Relaxed structures from a DFT study of interstitial Co at the 30° Shockley partial in Si (Fd-3m)

They can include metastable forms and reference structures, such as a clean host or a free molecule. Learned potentials proposed many of the starting structures, and made any amorphous part.

The defect in the dipole's cell (CoSi576, charge +1, net moment 2 μB), relaxed in r2SCAN:
577
Lattice="20.5541 -18.8822 0.9265 19.5229 18.8822 -0.7957 0 0 15.3992" pbc="T T T"
Si 11.992 9.029 -0.319
Si 27.566 9.828 -0.264
Si 16.498 5.888 -0.152
Si 25.379 6.672 -0.178
Si 25.362 9.022 -0.187
Si 14.232 9.809 -0.202
Si 14.26 12.176 -0.18
Si 16.548 3.532 -0.086
Si 23.222 3.532 -0.073
Si 23.17 5.884 -0.128
Si 18.723 6.667 -0.124
Si 18.706 9.024 -0.138
Si 20.929 9.806 -0.134
Si 20.939 12.163 -0.105
Si 23.158 12.949 -0.131
Si 16.502 12.951 -0.115
Si 23.194 15.305 -0.065
Si 21.015 2.739 -0.049
Si 16.562 15.31 -0.039
Si 18.803 16.105 -0.015
Si 12.378 -0.411 0.14
Si 18.909 -0.399 0.081
Si 14.55 0.389 0.067
Si 21.113 0.386 0.061
Si 12.422 -2.778 0.266
Si 25.758 -2.744 0.254
Si 28.088 -6.661 0.404
Si 10.288 -6.034 0.436
Si 10.283 -3.725 0.436
Si 30.326 -5.847 0.506
Si 30.341 -3.457 0.461
Si 8.048 -6.723 0.556
Si 5.877 -2.773 0.671
Si 32.609 -2.721 0.833
Si 5.951 -0.392 0.85
Si 3.787 0.409 0.942
Si 39.552 -0.409 1.068
Si 37.362 0.396 1.122
Si 4.064 2.763 1.164
Si 6.332 3.53 1.244
Si 32.83 -0.382 1.288
Si 6.376 5.894 1.319
Si 33.117 3.612 1.44
Si 33.136 5.95 1.483
Si 8.625 6.647 1.518
Si 28.702 6.719 1.608
Si 28.69 9.058 1.63
Si 10.876 9.837 1.58
Si 9.185 -0.624 1.717
Si 10.948 2.694 1.68
Si 30.914 2.86 1.654
Si 13.135 5.88 1.68
Si 26.502 5.913 1.738
Si 15.356 9.03 1.737
Si 24.252 9.799 1.749
Si 13.172 3.517 1.761
Si 26.523 3.564 1.818
Si 19.84 5.881 1.809
Si 15.366 6.668 1.758
Si 22.057 6.665 1.799
Si 22.037 9.017 1.787
Si 17.589 9.809 1.784
Si 24.254 12.148 1.775
Si 17.608 12.168 1.813
Si 19.837 12.952 1.83
Si 28.844 -0.378 1.932
Si 24.475 0.39 1.937
Si 17.677 2.744 1.861
Si 24.335 2.742 1.853
Si 19.894 3.527 1.866
Si 19.888 15.309 1.902
Si 22.113 16.106 1.885
Si 15.594 -0.4 2.041
Si 22.269 -0.402 1.974
Si 11.245 0.368 2.037
Si 17.799 0.391 2.003
Si 17.969 -16.117 2.101
Si 20.194 -15.319 2.081
Si 20.176 -3.536 2.112
Si 15.724 -2.753 2.128
Si 22.393 -2.754 2.118
Si 20.241 -12.962 2.152
Si 15.825 -12.155 2.206
Si 22.471 -12.178 2.168
Si 15.823 -9.807 2.231
Si 22.487 -9.819 2.197
Si 18.039 -9.025 2.193
Si 24.719 -9.04 2.244
Si 18.015 -6.672 2.18
Si 24.708 -6.678 2.222
Si 13.571 -5.904 2.243
Si 20.233 -5.89 2.169
Si 13.526 -3.552 2.192
Si 26.902 -3.527 2.219
Si 11.389 -9.062 2.35
Si 26.939 -5.891 2.3
Si 9.169 -2.884 2.328
Si 29.125 -2.707 2.301
Si 30.903 0.605 2.266
Si 29.2 -9.852 2.402
Si 11.375 -6.724 2.371
Si 31.453 -6.663 2.466
Si 6.942 -5.955 2.5
Si 6.96 -3.617 2.547
Si 33.702 -5.908 2.663
Si 33.75 -3.545 2.742
Si 7.255 0.365 2.698
Si 36.017 -2.776 2.819
Si 2.716 -0.407 2.861
Si 0.526 0.398 2.913
Si 36.294 -0.421 3.042
Si 34.131 0.381 3.136
Si 7.477 2.706 3.152
Si 34.202 2.763 3.313
Si 32.03 6.72 3.426
Si 9.747 3.433 3.537
Si 29.793 3.718 3.537
Si 9.752 5.825 3.478
Si 29.791 6.026 3.542
Si 11.993 9.029 3.534
Si 11.987 6.648 3.578
Si 27.582 9.811 3.583
Si 14.315 2.736 3.728
Si 27.658 2.766 3.714
Si 16.492 5.884 3.699
Si 23.179 5.884 3.722
Si 18.719 6.665 3.727
Si 25.387 6.681 3.673
Si 18.705 9.023 3.711
Si 25.367 9.029 3.664
Si 14.231 9.812 3.651
Si 20.929 9.807 3.715
Si 14.254 12.181 3.676
Si 20.945 12.164 3.743
Si 23.167 12.95 3.716
Si 16.496 12.953 3.742
Si 27.694 0.398 3.825
Si 21.02 2.741 3.8
Si 16.541 3.526 3.766
Si 23.226 3.531 3.778
Si 16.55 15.312 3.82
Si 23.215 15.308 3.78
Si 18.789 16.105 3.842
Si 18.954 -0.396 3.918
Si 25.523 -0.402 3.908
Si 14.437 0.387 3.949
Si 21.158 0.389 3.897
Si 21.276 -16.116 3.999
Si 16.885 -15.313 4.047
Si 23.518 -15.322 4.023
Si 19.055 -2.75 4.027
Si 12.224 -0.428 4.047
Si 16.919 -12.957 4.112
Si 23.575 -12.963 4.096
Si 19.138 -12.171 4.086
Si 19.146 -9.815 4.115
Si 21.369 -9.033 4.118
Si 21.349 -6.677 4.103
Si 16.903 -5.891 4.105
Si 23.575 -5.899 4.131
Si 16.847 -3.539 4.052
Si 23.523 -3.543 4.065
Si 12.415 -2.774 4.123
Si 25.742 -2.748 4.105
Si 25.818 -12.188 4.161
Si 12.51 -9.831 4.245
Si 25.843 -9.82 4.183
Si 14.715 -9.027 4.165
Si 14.693 -6.678 4.156
Si 28.083 -9.041 4.299
Si 28.092 -6.661 4.251
Si 10.245 -5.914 4.293
Si 30.33 -5.842 4.349
Si 10.224 -3.553 4.3
Si 30.347 -3.453 4.288
Si 8.046 -6.725 4.407
Si 5.918 -2.793 4.514
Si 6.131 -0.43 4.637
Si 32.631 -2.737 4.66
Si 3.923 0.391 4.746
Si 30.938 0.608 4.72
Si 32.989 -0.407 5.031
Si 39.495 -0.409 4.959
Si 37.303 0.396 5.024
Si 4.083 2.755 5.004
Si 6.346 3.519 5.077
Si 6.385 5.888 5.16
Si 33.135 3.615 5.256
Si 33.143 5.951 5.325
Si 30.936 2.863 5.366
Si 8.63 6.646 5.364
Si 10.874 9.842 5.43
Si 10.921 2.681 5.545
Si 13.125 5.869 5.534
Si 28.696 6.725 5.502
Si 28.689 9.061 5.503
Si 13.157 3.501 5.616
Si 26.534 3.551 5.629
Si 26.5 5.903 5.59
Si 15.36 6.66 5.609
Si 22.058 6.665 5.645
Si 15.355 9.024 5.586
Si 22.036 9.017 5.635
Si 17.589 9.804 5.633
Si 24.251 9.799 5.6
Si 24.25 12.147 5.63
Si 28.986 -0.364 5.68
Si 17.68 2.745 5.708
Si 24.34 2.743 5.707
Si 19.895 3.528 5.713
Si 19.842 5.882 5.657
Si 17.612 12.163 5.661
Si 19.841 12.95 5.677
Si 19.896 15.308 5.745
Si 22.123 16.106 5.725
Si 15.63 -0.4 5.846
Si 17.826 0.393 5.823
Si 24.44 0.39 5.828
Si 20.183 -15.318 5.938
Si 22.244 -0.404 5.852
Si 17.954 -16.117 5.958
Si 20.236 -12.961 6.005
Si 22.466 -12.174 6.021
Si 22.486 -9.815 6.047
Si 18.04 -9.024 6.044
Si 18.013 -6.672 6.033
Si 20.23 -5.891 6.022
Si 13.533 -3.555 6.041
Si 20.173 -3.537 5.964
Si 15.73 -2.754 5.969
Si 22.389 -2.756 5.97
Si 11.088 0.349 5.987
Si 15.829 -12.153 6.051
Si 15.824 -9.805 6.08
Si 24.72 -9.035 6.095
Si 24.714 -6.672 6.071
Si 13.576 -5.907 6.085
Si 26.948 -5.881 6.146
Si 26.917 -3.514 6.062
Si 29.153 -2.693 6.133
Si 11.389 -9.065 6.174
Si 11.379 -6.729 6.172
Si 29.201 -9.853 6.251
Si 31.446 -6.656 6.317
Si 9.143 -2.874 6.306
Si 6.937 -5.96 6.355
Si 6.943 -3.623 6.426
Si 33.692 -5.9 6.521
Si 33.733 -3.533 6.604
Si 35.996 -2.767 6.678
Si 2.777 -0.406 6.659
Si 0.584 0.398 6.725
Si 7.09 0.394 6.652
Si 36.158 -0.403 6.935
Si 9.14 -0.621 6.961
Si 33.952 0.42 7.041
Si 7.447 2.724 7.022
Si 34.159 2.782 7.168
Si 9.745 5.83 7.331
Si 32.033 6.72 7.271
Si 9.731 3.442 7.393
Si 29.85 3.553 7.368
Si 29.834 5.911 7.381
Si 11.983 6.65 7.429
Si 11.992 9.03 7.381
Si 27.568 9.824 7.434
Si 27.665 2.761 7.534
Si 16.498 5.888 7.549
Si 25.378 6.673 7.517
Si 25.362 9.022 7.514
Si 14.232 9.81 7.498
Si 14.259 12.177 7.52
Si 27.842 0.416 7.617
Si 14.33 2.736 7.575
Si 16.549 3.532 7.615
Si 23.218 3.532 7.62
Si 23.169 5.884 7.573
Si 18.724 6.667 7.576
Si 18.706 9.023 7.562
Si 20.93 9.806 7.566
Si 20.94 12.162 7.596
Si 23.159 12.948 7.569
Si 16.501 12.952 7.585
Si 23.194 15.304 7.636
Si 25.632 -0.4 7.725
Si 21.013 2.739 7.651
Si 16.561 15.311 7.659
Si 18.802 16.105 7.684
Si 21.29 -16.116 7.84
Si 12.378 -0.411 7.84
Si 18.912 -0.399 7.78
Si 14.55 0.389 7.766
Si 21.117 0.386 7.758
Si 16.862 -15.317 7.902
Si 23.53 -15.324 7.863
Si 23.581 -12.964 7.94
Si 19.133 -12.173 7.938
Si 16.839 -3.537 7.904
Si 23.529 -3.537 7.911
Si 19.047 -2.751 7.878
Si 25.755 -2.749 7.948
Si 16.91 -12.959 7.964
Si 25.824 -12.194 8.006
Si 19.146 -9.816 7.965
Si 25.845 -9.824 8.03
Si 14.709 -9.031 8.015
Si 21.37 -9.033 7.969
Si 14.682 -6.682 8.008
Si 21.354 -6.675 7.952
Si 16.893 -5.891 7.957
Si 23.58 -5.895 7.979
Si 12.422 -2.778 7.965
Si 12.495 -9.816 8.094
Si 28.083 -9.041 8.148
Si 28.088 -6.66 8.101
Si 10.288 -6.035 8.135
Si 10.284 -3.726 8.136
Si 30.329 -3.444 8.142
Si 30.322 -5.836 8.203
Si 8.049 -6.726 8.256
Si 5.877 -2.774 8.371
Si 32.6 -2.721 8.529
Si 5.951 -0.392 8.549
Si 3.787 0.409 8.642
Si 39.55 -0.409 8.77
Si 37.359 0.396 8.823
Si 4.064 2.764 8.863
Si 6.332 3.53 8.944
Si 32.833 -0.382 8.977
Si 6.376 5.895 9.019
Si 33.115 3.612 9.135
Si 33.136 5.95 9.177
Si 8.625 6.648 9.218
Si 30.906 2.87 9.336
Si 28.704 6.716 9.305
Si 28.69 9.057 9.331
Si 10.875 9.841 9.279
Si 9.185 -0.624 9.417
Si 10.948 2.694 9.38
Si 26.518 3.556 9.434
Si 13.135 5.88 9.38
Si 26.504 5.91 9.434
Si 15.356 9.03 9.436
Si 24.331 2.738 9.547
Si 13.172 3.517 9.461
Si 19.841 5.88 9.51
Si 15.366 6.668 9.458
Si 22.058 6.664 9.499
Si 22.037 9.017 9.487
Si 17.589 9.809 9.483
Si 24.253 9.798 9.45
Si 24.255 12.147 9.476
Si 17.607 12.168 9.513
Si 19.837 12.952 9.529
Si 28.84 -0.376 9.621
Si 24.474 0.387 9.632
Si 17.678 2.743 9.562
Si 19.896 3.526 9.567
Si 19.888 15.309 9.602
Si 22.113 16.106 9.584
Si 15.594 -0.4 9.741
Si 22.268 -0.404 9.674
Si 11.245 0.368 9.736
Si 17.799 0.391 9.702
Si 17.967 -16.117 9.795
Si 20.192 -15.319 9.779
Si 20.175 -3.537 9.811
Si 15.724 -2.754 9.827
Si 22.393 -2.756 9.815
Si 20.241 -12.962 9.851
Si 15.825 -12.155 9.904
Si 22.471 -12.178 9.868
Si 15.823 -9.807 9.929
Si 22.487 -9.819 9.896
Si 18.039 -9.025 9.892
Si 24.719 -9.04 9.943
Si 18.015 -6.673 9.879
Si 24.708 -6.678 9.921
Si 13.571 -5.905 9.942
Si 20.232 -5.891 9.869
Si 13.526 -3.552 9.892
Si 26.901 -3.526 9.915
Si 30.897 0.613 9.924
Si 11.389 -9.064 10.048
Si 26.939 -5.89 9.999
Si 9.169 -2.884 10.028
Si 29.124 -2.703 9.997
Si 29.2 -9.851 10.101
Si 11.375 -6.726 10.071
Si 31.451 -6.658 10.162
Si 6.942 -5.956 10.199
Si 6.961 -3.617 10.246
Si 33.7 -5.905 10.363
Si 33.746 -3.54 10.439
Si 7.255 0.365 10.398
Si 36.015 -2.776 10.518
Si 2.717 -0.407 10.56
Si 0.526 0.398 10.613
Si 36.289 -0.421 10.743
Si 34.122 0.38 10.838
Si 7.477 2.706 10.851
Si 34.209 2.76 11.001
Si 32.031 6.716 11.122
Si 9.747 3.433 11.236
Si 29.79 3.721 11.228
Si 9.752 5.825 11.177
Si 29.787 6.034 11.248
Si 11.992 9.03 11.232
Si 11.987 6.649 11.277
Si 14.23 9.813 11.35
Si 27.581 9.813 11.282
Si 14.315 2.736 11.427
Si 27.611 2.795 11.363
Si 16.493 5.884 11.399
Si 23.18 5.883 11.422
Si 18.719 6.665 11.426
Si 25.39 6.672 11.371
Si 18.705 9.023 11.41
Si 25.369 9.024 11.365
Si 20.929 9.807 11.414
Si 14.254 12.182 11.375
Si 20.945 12.164 11.443
Si 16.496 12.953 11.441
Si 23.167 12.951 11.416
Si 27.687 0.379 11.521
Si 21.025 2.74 11.502
Si 16.541 3.526 11.466
Si 23.234 3.53 11.477
Si 16.55 15.312 11.518
Si 23.215 15.308 11.48
Si 18.789 16.105 11.541
Si 18.952 -0.397 11.617
Si 25.507 -0.401 11.614
Si 14.437 0.386 11.648
Si 21.156 0.388 11.595
Si 21.277 -16.116 11.697
Si 16.892 -15.312 11.745
Si 23.519 -15.322 11.722
Si 19.055 -2.75 11.726
Si 12.224 -0.428 11.746
Si 16.92 -12.956 11.81
Si 23.576 -12.962 11.796
Si 19.14 -12.171 11.785
Si 19.146 -9.814 11.814
Si 21.37 -9.033 11.818
Si 21.349 -6.676 11.803
Si 16.902 -5.892 11.805
Si 23.576 -5.899 11.83
Si 16.846 -3.54 11.752
Si 23.521 -3.543 11.764
Si 12.414 -2.774 11.823
Si 25.743 -2.748 11.802
Si 25.818 -12.187 11.861
Si 12.508 -9.833 11.944
Si 25.843 -9.82 11.882
Si 14.714 -9.029 11.864
Si 14.692 -6.679 11.856
Si 28.083 -9.04 11.999
Si 28.092 -6.66 11.95
Si 10.245 -5.914 11.992
Si 30.33 -5.842 12.049
Si 10.224 -3.553 12
Si 30.347 -3.451 11.984
Si 8.045 -6.723 12.106
Si 5.918 -2.792 12.213
Si 6.131 -0.43 12.336
Si 32.63 -2.733 12.363
Si 3.924 0.391 12.445
Si 30.932 0.604 12.362
Si 32.985 -0.402 12.744
Si 39.494 -0.409 12.658
Si 37.301 0.395 12.724
Si 4.083 2.755 12.703
Si 6.346 3.519 12.777
Si 6.385 5.888 12.86
Si 30.996 2.887 13.049
Si 33.192 3.628 12.963
Si 33.144 5.964 13.028
Si 8.63 6.646 13.063
Si 10.874 9.841 13.129
Si 10.921 2.681 13.245
Si 13.125 5.869 13.233
Si 28.697 6.736 13.204
Si 28.688 9.071 13.204
Co 28.794 2.007 13.265
Si 13.157 3.501 13.315
Si 26.535 3.552 13.34
Si 26.509 5.908 13.294
Si 15.359 6.66 13.308
Si 22.058 6.665 13.345
Si 15.355 9.024 13.284
Si 22.036 9.017 13.335
Si 17.588 9.804 13.332
Si 24.251 9.798 13.298
Si 24.25 12.146 13.329
Si 28.989 -0.412 13.354
Si 17.681 2.745 13.407
Si 24.34 2.733 13.413
Si 19.897 3.528 13.413
Si 19.842 5.882 13.356
Si 17.612 12.163 13.359
Si 19.841 12.951 13.376
Si 19.896 15.308 13.444
Si 22.123 16.107 13.424
Si 15.629 -0.4 13.545
Si 17.825 0.392 13.523
Si 24.429 0.385 13.532
Si 20.185 -15.318 13.637
Si 22.234 -0.407 13.553
Si 17.958 -16.118 13.657
Si 20.237 -12.96 13.704
Si 22.467 -12.173 13.721
Si 22.487 -9.814 13.747
Si 18.041 -9.024 13.744
Si 18.013 -6.672 13.733
Si 20.23 -5.892 13.722
Si 13.533 -3.555 13.74
Si 20.171 -3.538 13.664
Si 15.73 -2.754 13.669
Si 22.388 -2.757 13.67
Si 11.088 0.349 13.687
Si 15.835 -12.151 13.751
Si 15.825 -9.803 13.78
Si 24.721 -9.034 13.795
Si 24.713 -6.671 13.771
Si 13.576 -5.907 13.785
Si 26.949 -5.883 13.846
Si 26.909 -3.513 13.764
Si 11.391 -9.064 13.874
Si 11.379 -6.728 13.872
Si 29.16 -2.731 13.853
Si 29.201 -9.853 13.95
Si 31.447 -6.658 14.016
Si 9.143 -2.873 14.006
Si 6.936 -5.959 14.054
Si 6.943 -3.622 14.125
Si 33.693 -5.901 14.22
Si 33.735 -3.533 14.305
Si 35.997 -2.768 14.378
Si 2.778 -0.406 14.357
Si 0.586 0.398 14.423
Si 7.09 0.394 14.351
Si 36.157 -0.404 14.635
Si 9.14 -0.621 14.661
Si 7.447 2.724 14.722
Si 33.95 0.42 14.752
Si 34.173 2.779 14.885
Si 9.745 5.83 15.031
Si 32.031 6.718 14.976
Si 9.731 3.442 15.092
Si 29.86 3.554 15.087
Si 29.827 5.916 15.077
Si 11.983 6.649 15.128
Si 27.839 0.42 15.327
Si 14.329 2.736 15.273
Si 27.647 2.777 15.302
Si 25.625 -0.394 15.422
Si 21.291 -16.116 15.541
Si 16.873 -15.316 15.603
Si 23.53 -15.324 15.562
Si 23.581 -12.964 15.639
Si 19.135 -12.172 15.638
Si 16.838 -3.537 15.604
Si 23.53 -3.534 15.612
Si 19.046 -2.751 15.578
Si 16.912 -12.958 15.666
Si 25.824 -12.194 15.705
Si 19.147 -9.815 15.665
Si 25.845 -9.825 15.73
Si 14.708 -9.033 15.716
Si 21.371 -9.031 15.669
Si 14.682 -6.682 15.708
Si 21.355 -6.673 15.652
Si 16.893 -5.891 15.657
Si 23.582 -5.892 15.68
Si 12.493 -9.817 15.796
Si 28.083 -9.043 15.848
